Relaxed surfaces of Li2PbTeO6 (R3)

Miller indices refer to the conventional cell with roughly a = 5.3 Å, c = 14.1 Å. A slab's termination, or an adsorbate's site, needn't be the most stable one. Unless it was free, the lattice is the bulk crystal's, which may come from another functional.

A (0001) slab (6 Li, 18 O, 3 Pb and 3 Te atoms), relaxed in r2SCAN+rVV10 with the first 10 atoms held:
30
Lattice="5.1874 0 0 -2.5937 4.4924 0 0 0 27.5564" pbc="T T F"
Pb 0 2.995 11.839
O 1.509 0.039 12.829
O 4.399 1.288 12.829
O 1.872 3.166 12.829
Li 2.594 1.497 13.536
Te 0 0 14.052
O 3.541 0.096 15.019
O 0.906 1.378 15.019
O 3.334 3.019 15.019
Li 0 2.995 15.717
Pb 0 0 7.142
O 1.862 0.122 8.241
O 4.151 1.552 8.241
O 1.768 2.819 8.241
Li 0 2.995 8.963
Te 2.594 1.497 9.373
O 3.323 0.035 10.401
O 0.963 1.597 10.401
O 3.495 2.86 10.401
Li 0 0 11.042
Pb 2.594 1.497 16.482
O -0.697 1.64 17.444
O 1.522 3.069 17.444
O -0.825 4.276 17.444
Li 0 0 18.696
Te 0 2.995 18.682
O 0.796 1.596 19.641
O -1.609 3.005 19.641
O 0.814 4.383 19.641
Li 2.594 1.497 20.209

A (2-1-16) slab (12 Li, 36 O, 6 Pb and 6 Te atoms), relaxed in r2SCAN+rVV10 with the first 24 atoms held:
60
Lattice="7.5702 0 0 -3.5546 8.2518 0 0 0 24.7297" pbc="T T F"
O 7.25 0.09 10.568
O 6.262 2.511 10.612
Li -1.041 4.443 10.564
Li 2.662 4.408 10.664
O 4.529 0.294 11.678
O 3.515 3.04 11.816
O 2.216 5.976 11.788
Pb 4.306 6.746 11.83
Te 0.459 6.72 11.906
O 0.76 1.916 12.097
Li 2.513 1.083 12.291
O -0.32 4.982 12.294
O -1.308 7.403 12.339
Li 6.216 1.047 12.391
O 4.529 5.186 13.405
O 5.77 2.616 13.515
O 3.515 7.932 13.543
Pb 0.29 3.386 13.557
Te 4.014 3.359 13.633
O 0.76 6.807 13.824
O 3.235 1.622 14.021
Li 2.513 5.974 14.018
O 2.246 4.042 14.066
Li -1.354 5.939 14.118
Li 5.953 2.143 7.699
O -1.59 4.053 8.046
O -1.99 6.669 7.98
Pb 0.716 5.108 8.249
O 2.958 6.128 8.252
O 4.755 0.734 8.419
O 0.018 1.518 8.371
Te 4.578 5.218 8.516
Li 2.939 8.051 8.68
O 3.509 3.646 8.849
Li -0.802 7.866 8.885
Pb 4.277 1.867 10.044
O 0.955 3.687 9.981
O 2.215 1.095 10.059
Te 0.454 1.847 10.143
O 0.029 6.402 10.068
O 4.811 5.272 10.398
O -1.832 7.475 15.044
O 0.416 1.885 15.167
O -0.495 4.666 15.241
Te 0.013 0.021 15.322
Pb 3.759 0.031 15.323
O 4.425 3.444 15.573
O 3.273 6.568 15.804
O 5.796 0.665 15.881
Li 6.089 2.532 15.862
Pb 3.733 4.878 16.929
Te -0.171 4.9 17.044
O 2.24 0.888 17.14
Li 1.068 2.348 17.068
O 0.325 6.724 17.077
O 0.861 0.349 17.229
O 1.659 4.294 17.39
O -0.627 3.195 17.572
O -1.88 5.569 17.726
Li -1.353 7.41 17.872

A (01-15) slab (10 Li, 30 O, 5 Pb and 5 Te atoms), relaxed in r2SCAN+rVV10 with the first 20 atoms held:
50
Lattice="5.1874 0 0 2.5937 8.8028 0 0 0 27.7916" pbc="T T F"
O 4.399 7.753 11.935
O 3.541 2.909 12.063
Li 2.594 8.304 12.427
Pb 2.594 4.864 12.558
O 6.697 6.691 12.592
O 0.74 1.575 12.888
O 4.466 5.53 13.31
Li 2.594 1.921 13.494
Te 5.187 7.301 13.653
O 3.499 0.179 13.751
O 1.806 3.932 14.297
O 3.541 7.891 14.425
Li 5.187 4.483 14.789
Pb 5.187 1.043 14.921
O 4.103 2.869 14.954
O 5.928 6.557 15.25
O 1.872 1.708 15.672
Li 2.594 6.903 15.857
Te 2.594 3.48 16.016
O 3.499 5.161 16.113
O 7.084 6.834 7.25
Pb 5.262 3.573 7.726
Li 5.265 7 7.711
O 4.212 5.485 7.869
O 1.85 4.446 8.649
Te 2.687 6.175 8.811
O 3.796 7.829 8.863
O 4.399 2.872 9.605
O 6.277 6.876 9.711
Li 2.612 3.392 10.07
O 1.572 1.758 10.203
Pb 5.176 8.705 10.265
O 3.36 5.498 10.501
O 4.464 0.54 10.967
Li 5.241 5.722 11.014
Te 5.191 2.317 11.254
O 6.111 4.005 11.407
O 4.361 0.1 16.684
O 6.075 4.065 16.814
Pb 5.187 6.038 17.197
O 4.009 7.755 17.269
Li 2.588 0.936 17.504
O 3.301 2.837 17.6
Li 5.153 2.706 17.934
O 6.986 6.57 18.094
Te 2.521 8.37 18.428
O 0.874 1.203 18.6
O 3.552 0.208 19.206
O 3.382 7.75 19.968
Li 1.993 0.432 20.075

A (2-1-16) slab (24 Li, 72 O, 12 Pb and 12 Te atoms), relaxed in r2SCAN+rVV10 with the first 48 atoms held:
120
Lattice="8.9848 0 0 -2.9949 13.9052 0 0 0 24.7817" pbc="T T F"
O 2.824 0.208 10.612
O 0.21 0.258 10.568
Li 7.487 6.151 10.564
O 3.205 7.211 10.568
O 5.819 7.161 10.612
Li 1.497 13.104 10.564
Li 5.99 2.764 10.664
Li 0 9.717 10.664
O 1.473 2.677 11.678
O 4.468 9.629 11.678
Pb 7.487 0.329 11.83
O 4.397 2.522 11.816
O 7.607 2.553 11.788
Pb 1.497 7.281 11.83
O -1.593 9.474 11.816
O 1.617 9.506 11.788
Te 0 3.873 11.906
Te 2.995 10.825 11.906
O 4.454 5.497 12.097
O -1.536 12.449 12.097
Li 2.995 4.216 12.291
O 1.326 5.226 12.339
O 7.697 5.276 12.294
Li 5.99 11.169 12.291
O 1.707 12.228 12.294
O 4.321 12.178 12.339
Li 1.497 0.829 12.391
Li 4.492 7.782 12.391
O 5.966 0.741 13.405
O -0.024 7.694 13.405
O -0.096 0.587 13.543
O 3.115 0.618 13.515
O 2.899 7.539 13.543
O 6.11 7.571 13.515
Te 4.492 1.937 13.633
Pb 5.99 5.346 13.557
Te -1.497 8.89 13.633
Pb 0 12.299 13.557
O -0.039 3.561 13.824
O 2.956 10.514 13.824
Li 7.487 2.281 14.018
O 3.205 3.34 14.021
Li 1.497 9.234 14.018
O 6.199 10.293 14.021
O 5.819 3.291 14.066
Li 0 5.846 14.118
O -0.171 10.243 14.066
Li 2.995 12.799 14.118
Li 5.68 7.562 7.73
O 4.011 13.036 7.822
O -1.461 6.825 7.929
O 1.353 6.647 8.063
O 1.505 9.16 8.109
Pb 7.46 4.145 8.269
O 1.407 13.292 8.292
O 7.441 1.767 8.407
O 4.432 6.318 8.369
O 4.829 9.266 8.397
O -1.604 13.212 8.376
Te 6.042 0.529 8.5
Li 0.36 1.035 8.46
O 4.76 1.922 8.518
Te 0.001 7.808 8.489
Pb 1.388 11.217 8.517
O 1.48 2.65 8.555
Li 3.211 7.887 8.565
Li 4.737 11.428 8.654
O -1.013 9.366 8.803
Li 1.577 4.666 8.92
Pb 2.913 2.237 9.942
O 5.984 4.551 9.934
O 3.153 4.451 10.043
O 2.925 11.349 10.048
O -0.134 4.503 10.09
Te 4.522 5.782 10.137
Pb 5.977 9.24 10.077
O 6.111 11.424 10.078
O 0.018 11.535 10.097
Te -1.506 12.768 10.146
O 5.94 0.423 10.384
O -0.043 7.536 10.361
O 1.557 5.694 15.044
O 4.522 5.759 15.149
O 4.525 12.729 15.223
O -1.471 12.852 15.186
Pb 1.582 3.563 15.262
O 7.485 5.426 15.287
Te 3.003 6.922 15.327
O 1.424 12.543 15.256
Te 8.955 0.04 15.376
Pb 4.567 10.367 15.377
O -1.579 8.376 15.538
O 4.355 1.551 15.572
O 7.784 1.619 15.758
O 1.698 8.277 15.791
Li 2.84 0.379 15.869
O 1.342 1.574 15.901
O 4.247 8.235 15.915
Li 5.868 7.311 15.993
Pb 6.001 1.556 16.784
Pb -0.034 8.588 16.902
Li 4.665 4.937 17.023
O 5.663 10.796 17.02
O 2.835 4.504 17.119
Te 7.514 5.094 17.098
Li -1.704 11.924 17.052
Te 1.446 12.149 17.074
O 2.944 5.987 17.217
O 5.999 13.72 17.249
O -0.02 3.911 17.33
O 0.087 10.715 17.308
O 2.881 11.023 17.26
Li 0.19 1.804 17.403
O 6.2 3.605 17.38
Li 4.551 12.337 17.457
O 6.102 6.129 17.635
O 0.089 13.235 17.641
O 2.818 13.556 17.635
O -0.195 6.475 17.666
Li 1.307 5.312 17.897

A (20-25) slab (24 Li, 72 O, 12 Pb and 12 Te atoms), relaxed in r2SCAN+rVV10 with the first 48 atoms held:
120
Lattice="5.1874 0 0 0 23.8142 0 0 0 24.9692" pbc="T T F"
O 0.74 10.758 10.501
O 3.334 22.665 10.501
O 1.509 8.104 10.703
O 4.103 20.011 10.703
Pb 2.594 0.934 10.773
Pb 0 12.841 10.773
Li 0 3.196 10.87
Li 2.594 15.103 10.87
O 0.948 5.23 11.028
O 3.541 17.137 11.028
O 1.806 2.777 11.478
O 4.399 14.684 11.478
Te 2.594 4.538 11.71
Te 0 16.446 11.71
Li 0 6.775 11.828
O 4.466 8.962 11.764
O 3.499 11.79 11.777
Li 2.594 18.682 11.828
O 1.872 20.869 11.764
O 0.906 23.697 11.777
O 3.334 6.217 12.248
O 0.74 18.124 12.248
O 4.103 3.563 12.45
O 1.509 15.47 12.45
Pb 2.594 8.3 12.52
Pb 0 20.207 12.52
Li 0 10.562 12.617
Li 2.594 22.469 12.617
O 3.541 0.689 12.774
O 0.948 12.596 12.774
O 1.806 10.143 13.225
O 4.399 22.05 13.225
O 1.872 4.421 13.511
O 0.906 7.249 13.524
Te 2.594 11.904 13.457
O 4.466 16.328 13.511
O 3.499 19.156 13.524
Te 0 23.812 13.457
Li 2.594 2.233 13.574
Li 0 14.141 13.574
O 0.74 1.675 13.994
O 3.334 13.582 13.994
O 4.103 10.929 14.196
O 1.509 22.836 14.196
Pb 0 3.759 14.266
Pb 2.594 15.666 14.266
Li 2.594 6.02 14.363
Li 0 17.928 14.363
Li 2.92 0.757 7.2
O 3.846 2.59 7.349
Li 0.287 12.713 7.274
Pb 2.665 9.708 7.397
O 3.095 5.543 7.481
O 2.082 12.013 7.459
O 1.108 14.424 7.476
O 4.65 0.129 7.598
O 2.156 6.37 7.977
O 4.494 17.799 8.052
O 0.709 9.138 8.225
Te 5.178 1.741 8.322
Li 2.722 3.712 8.347
Te 2.566 13.65 8.318
Li 0.029 15.96 8.298
O 3.543 20.922 8.367
O 0.885 3.423 8.616
O 3.411 15.285 8.633
O 1.734 1.012 8.708
O 4.253 12.76 8.738
Pb 5.182 5.492 8.789
Li 4.666 22.453 8.761
Li 5.116 19.79 8.872
Pb 2.789 17.535 9.051
O 0.987 21.598 9.178
O 3.538 9.911 9.376
O 4.382 7.346 9.691
O 1.701 19.168 9.712
Li 2.603 6.863 9.82
Te 2.54 20.985 9.924
O 3.453 4.54 10.013
Te 5.152 9.086 9.958
O 0.983 16.287 10.021
O 4.481 1.697 10.052
O 1.97 13.346 10.067
Li 2.553 11.156 10.32
O 3.611 7.99 14.459
O 1.051 19.959 14.574
O 1.789 17.433 14.988
O 3.404 2.748 15.197
O 4.387 5.61 15.157
Te 0.092 7.399 15.219
O 0.877 14.625 15.193
O 1.79 11.867 15.265
Te 2.662 19.191 15.271
O 4.41 23.777 15.355
O 0.918 9.109 15.457
Li 0.197 21.397 15.487
O 3.565 20.825 15.797
O 4.142 18.167 15.909
Pb 2.693 22.773 15.947
Li 2.576 8.504 15.974
Pb 5.155 10.95 15.988
O 1.592 6.635 16.055
O 0.729 3.428 16.316
Li 2.532 13.282 16.37
O 3.493 15.231 16.393
Te 2.434 2.911 16.744
O 4.334 12.813 16.681
Li 0.399 0.306 16.932
Te 0.058 14.594 16.874
Li 2.33 16.854 16.93
O 4.367 7.902 17.038
O 1.918 18.974 17.034
O 1.078 22.381 17.037
Li 3.029 5.993 17.105
O 3.883 9.258 17.073
O 2.222 1.186 17.31
O 0.541 16.307 17.548
O 3.133 4.155 17.834
Pb 5.101 18.501 17.841
O 1.33 13.738 17.851

A (10-11) slab (6 Li, 18 O, 3 Pb and 3 Te atoms), relaxed in r2SCAN+rVV10 with the first 10 atoms held:
30
Lattice="5.1874 0 0 -2.5937 4.8654 0 0 0 26.683" pbc="T T F"
O 3.499 1.875 11.484
Li 0 0.427 11.827
O -0.788 4.684 12.244
O 0.948 2.27 12.704
Te 2.594 1.379 13.093
O 4.103 0.203 13.433
Li 0 3.424 14.005
O 3.334 2.753 14.197
O 1.872 0.623 14.731
Pb 2.594 4.6 15.199
O 0.605 0.096 7.02
O 2.245 3.745 7.32
Li -0.016 4.458 7.496
O 3.571 0.902 8.506
Te -0.033 0.064 8.887
O -1.034 3.829 9.142
Li 2.667 1.992 9.726
O 0.791 1.494 9.821
O 1.925 3.984 10.421
Pb -0.022 3.231 10.955
O 0.914 3.28 15.746
Li 2.595 1.803 16.154
O 4.413 1.233 16.47
O -1.63 3.68 16.977
Te 0.029 2.786 17.413
O 1.499 1.578 17.702
Li 5.067 0.098 18.027
O 0.791 4.179 18.443
O -0.752 2.006 18.988
Pb 2.538 1.095 19.553

A (10-11) slab (10 Li, 30 O, 5 Pb and 5 Te atoms), relaxed in r2SCAN+rVV10 with the first 20 atoms held:
50
Lattice="5.1874 0 0 -2.5937 4.8654 0 0 0 35.2317" pbc="T T F"
O 4.103 0.203 13.433
Li 0 3.424 14.005
O 3.334 2.753 14.197
O 1.872 0.623 14.731
Pb 2.594 4.6 15.199
O 0.906 3.258 15.759
Li 2.594 1.81 16.101
O 4.399 1.201 16.518
O -1.646 3.652 16.979
Te 0 2.762 17.367
O 1.509 1.586 17.707
Li 2.594 4.807 18.279
O 0.74 4.135 18.471
O -0.721 2.006 19.006
Pb 2.594 1.117 19.473
O -1.688 4.641 20.033
Li 0 3.193 20.375
O 1.806 2.584 20.793
O 3.541 0.17 21.253
Te 2.594 4.145 21.641
O 0.58 0.088 7.005
O 2.221 3.739 7.319
Li -0.019 4.458 7.476
O 3.557 0.891 8.511
Te 5.15 0.067 8.879
O -1.042 3.823 9.116
Li 2.671 1.994 9.72
O 0.799 1.515 9.768
O 1.941 3.986 10.428
Pb -0.024 3.24 10.916
O 3.549 1.829 11.472
Li -0.024 0.41 11.888
O -0.805 4.71 12.21
O 0.958 2.283 12.67
Te 2.598 1.385 13.102
O -1.08 2.972 21.965
Li 2.594 1.302 22.599
O 0.74 0.67 22.714
O 1.863 3.394 23.27
Pb -0.01 2.49 23.75
O 3.5 1.172 24.325
Li 2.576 4.549 24.698
O -0.789 3.986 25.036
O 0.952 1.573 25.545
Te 2.605 0.672 25.975
O 1.487 4.333 26.266
Li -0.14 2.847 26.585
O 3.367 2.062 27.018
O -0.759 4.751 27.556
Pb 2.523 3.848 28.115

A (2-1-13) slab (10 Li, 30 O, 5 Pb and 5 Te atoms), relaxed in r2SCAN+rVV10 with the first 15 atoms held:
50
Lattice="5.5136 0 0 2.4403 8.6471 0 0 0 25.3665" pbc="T T F"
O 2.449 8.545 10.641
Pb 2.839 2.311 11.368
Li 3.022 5.371 11.735
O 5.183 4.721 12.202
Te 5.511 0.001 12.549
O 4.504 1.663 12.518
O 6.203 7.803 12.46
O 1.557 1.091 12.722
Li 5.891 3.005 12.801
O 2.449 3.878 12.903
O 3.301 6.973 12.867
Pb 5.279 6.29 13.631
Li 3.022 0.703 13.998
O 5.183 0.053 14.464
O 6.203 3.135 14.723
Li 6.398 5.831 7.386
O 2.407 2.331 7.728
O 2.735 5.572 7.711
O 4.012 8.437 7.689
O 4.811 1.441 7.796
Li 3.562 3.912 8.142
Te 3.16 0.702 8.186
O 6.42 7.625 8.21
O 5.579 4.489 8.411
Li 6.176 2.581 8.453
Pb 2.929 7.082 9.091
O 2.853 0.662 10.024
O 3.826 3.763 10.157
Te 5.55 4.703 10.288
O 4.529 6.36 10.295
O 0.945 3.017 10.511
O 7.085 5.807 10.493
Li 5.979 7.588 10.604
Te 2.417 3.973 14.83
O 6.904 5.66 14.822
O 3.973 5.1 14.988
Li 2.779 6.954 15.029
O 3.265 2.288 15.13
O 4.883 7.894 15.07
Pb 5.304 1.586 15.972
Li 5.389 4.601 16.323
O 2.107 4.078 16.759
Te 4.862 7.951 16.923
O 3.15 7.148 16.96
O 1.515 0.967 17.19
O 3.973 0.267 17.313
Li 2.912 2.356 17.283
O 4.746 3.064 17.302
O 5.585 6.33 17.577
Pb 2.171 5.697 18.26

A (20-25) slab (12 Li, 36 O, 6 Pb and 6 Te atoms), relaxed in r2SCAN+rVV10 with the first 24 atoms held:
60
Lattice="5.1874 0 0 -2.5937 11.9071 0 0 0 24.8021" pbc="T T F"
O -1.084 10.929 10.536
Pb 0 3.759 10.606
Li 2.594 6.02 10.703
O -1.646 8.055 10.861
O -0.788 5.602 11.311
Te 0 7.363 11.543
O 3.499 2.708 11.61
O 1.872 11.787 11.597
Li 2.594 9.599 11.66
O 0.74 9.041 12.081
O 1.509 6.387 12.283
Li 0 1.479 12.45
Pb 0 11.125 12.352
O 0.948 3.514 12.607
O 1.806 1.061 13.058
Te 2.594 2.822 13.289
O -0.721 7.246 13.344
Li 0 5.058 13.407
O -1.688 10.074 13.357
O 3.334 4.5 13.827
O 4.103 1.846 14.029
Pb 2.594 6.584 14.099
Li 0 8.845 14.196
O 0.948 10.88 14.354
Li 0.23 3.774 7.041
O 1.133 5.546 7.272
O 1.961 3.079 7.385
O -0.679 8.834 7.963
Li 0.015 6.903 8.11
Te 2.499 4.664 8.177
O -1.611 11.876 8.205
Li 2.091 1.565 8.52
O 3.389 6.323 8.507
O 4.229 3.874 8.552
Li -0.067 10.628 8.693
Pb 2.76 8.407 8.901
O 3.606 0.629 8.96
O 1.733 10.128 9.512
Te 5.152 0.013 9.773
O 0.954 7.286 9.841
O 1.882 4.485 9.927
O 0.717 1.748 10.218
O 1.793 8.389 14.803
O 0.877 5.57 15.037
Te 2.617 10.194 15.067
Li 2.674 0.515 15.209
O 1.821 2.717 15.177
O -1.735 11.835 15.568
O -1.084 9.182 15.751
Pb -0.034 1.969 15.866
O 3.468 6.318 16.204
Li 2.532 4.218 16.296
O -0.803 3.943 16.603
Te 0.023 5.673 16.693
Li 2.313 7.916 16.727
O 1.877 9.951 16.836
O 3.67 1.016 16.853
O 0.513 7.355 17.394
Pb -0.135 9.657 17.64
O 1.329 4.851 17.715

A (11-20) slab (8 Li, 24 O, 4 Pb and 4 Te atoms), relaxed in r2SCAN+rVV10 with the first 16 atoms held:
40
Lattice="5.5136 0 0 0.633 7.5437 0 0 0 24.2331" pbc="T T F"
O 5.816 5.796 10.1
O 3.763 0.447 10.167
Li 3.451 2.232 10.888
Pb 0.399 3.825 10.888
Li 3.655 5.932 10.888
Te 6.144 7.542 10.888
O 5.522 1.76 11.628
O 3.934 4.215 11.836
O 2.19 6.91 11.794
O 5.137 6.845 12.397
O 2.742 2.024 12.694
O 1.322 4.219 12.76
Pb 2.839 0.053 13.482
Li 0.581 2.16 13.482
Te 3.07 3.77 13.482
Li 1.01 6.004 13.482
O 1.627 4.43 7.303
O 4.954 7.158 7.269
O 3.095 2.102 7.504
Li 5.024 1.511 7.867
Li 5.863 5.668 8.048
Pb 2.701 0.008 8.338
Te 2.916 3.759 8.401
O 4.703 3.294 9.064
O 3.19 5.492 9.141
O 0.835 0.521 9.178
O 2.064 3.016 9.896
O 3.015 5.545 14.223
O 0.862 0.48 14.306
O 4.618 3.103 14.322
O 2.059 3.141 15.102
O 5.647 5.87 15.132
O 3.663 0.436 15.499
Te 0.022 0.01 15.921
Pb 5.834 3.889 16.012
Li 3.535 2.345 16.348
Li 3.387 5.799 16.255
O 5.54 1.686 16.751
O 4.168 4.189 17.038
O 1.8 6.662 17.026

A (11-20) slab (12 Li, 36 O, 6 Pb and 6 Te atoms), relaxed in r2SCAN+rVV10 with the first 24 atoms held:
60
Lattice="5.5136 0 0 0.633 7.5437 0 0 0 29.4205" pbc="T T F"
O 5.522 1.76 11.628
O 3.934 4.215 11.836
O 2.19 6.91 11.794
O 5.137 6.845 12.397
O 2.742 2.024 12.694
O 1.322 4.219 12.76
Pb 2.839 0.053 13.482
Li 0.581 2.16 13.482
Te 3.07 3.77 13.482
Li 1.01 6.004 13.482
O 3.082 5.532 14.222
O 0.861 0.443 14.429
O 4.63 3.138 14.387
O 2.064 3.073 14.991
O 5.816 5.796 15.287
O 3.763 0.447 15.354
Li 3.451 2.232 16.075
Pb 0.399 3.825 16.075
Li 3.655 5.932 16.075
Te 6.144 7.542 16.075
O 5.522 1.76 16.816
O 3.934 4.215 17.023
O 2.19 6.91 16.981
O 5.137 6.845 17.585
O 4.963 7.196 7.273
O 1.693 4.53 7.361
O 3.072 2.133 7.534
Li 5.02 1.519 7.881
Li 5.821 5.663 8.047
Pb 2.701 0.006 8.34
Te 2.945 3.78 8.451
O 4.748 3.276 9.048
O 0.868 0.569 9.191
O 3.372 5.494 9.172
O 2.106 3.061 9.959
O 3.809 0.484 10.149
O 5.99 5.797 10.06
Pb 0.357 3.819 10.876
Te 6.145 7.538 10.867
Li 3.459 2.157 10.97
Li 3.646 5.934 10.987
O 2.727 2.001 17.952
O 1.327 4.163 17.974
Li 0.621 2.179 18.583
Li 1.067 5.989 18.562
Pb 2.906 0.025 18.747
Te 3.097 3.763 18.692
O 3.038 5.539 19.425
O 0.911 0.509 19.503
O 4.661 3.099 19.502
O 5.707 5.886 20.249
O 2.132 3.178 20.345
O 3.685 0.411 20.758
Te 0.063 0.005 21.103
Pb 0.366 3.917 21.177
Li 3.393 5.784 21.498
Li 3.597 2.353 21.598
O 5.595 1.683 21.933
O 4.238 4.206 22.237
O 1.787 6.615 22.229
